Relaxed crystal structures

Au2GaBO4 (I-4), relaxed in r2SCAN:
{"group": "I-4", "cell": {"a": 4.877, "c": 7.722}, "sites": [["Au", "2a", 0, 0, 0], ["Au", "2c", 0, 0.5, 0.25], ["Ga", "2b", 0, 0, 0.5], ["B", "2d", 0, 0.5, 0.75], ["O", "8g", 0.1211, 0.2831, 0.6398]]}

Cu2GaBO4 (I-4), relaxed in r2SCAN:
{"group": "I-4", "cell": {"a": 4.453, "c": 7.865}, "sites": [["Cu", "2a", 0, 0, 0], ["Cu", "2c", 0, 0.5, 0.25], ["Ga", "2b", 0, 0, 0.5], ["B", "2d", 0, 0.5, 0.75], ["O", "8g", 0.1696, 0.2864, 0.642]]}

Cu2AlBO4 (I-4), relaxed in r2SCAN:
{"group": "I-4", "cell": {"a": 4.415, "c": 7.724}, "sites": [["Cu", "2a", 0, 0, 0], ["Cu", "2c", 0, 0.5, 0.25], ["Al", "2b", 0, 0, 0.5], ["B", "2d", 0, 0.5, 0.75], ["O", "8g", 0.1584, 0.278, 0.6381]]}
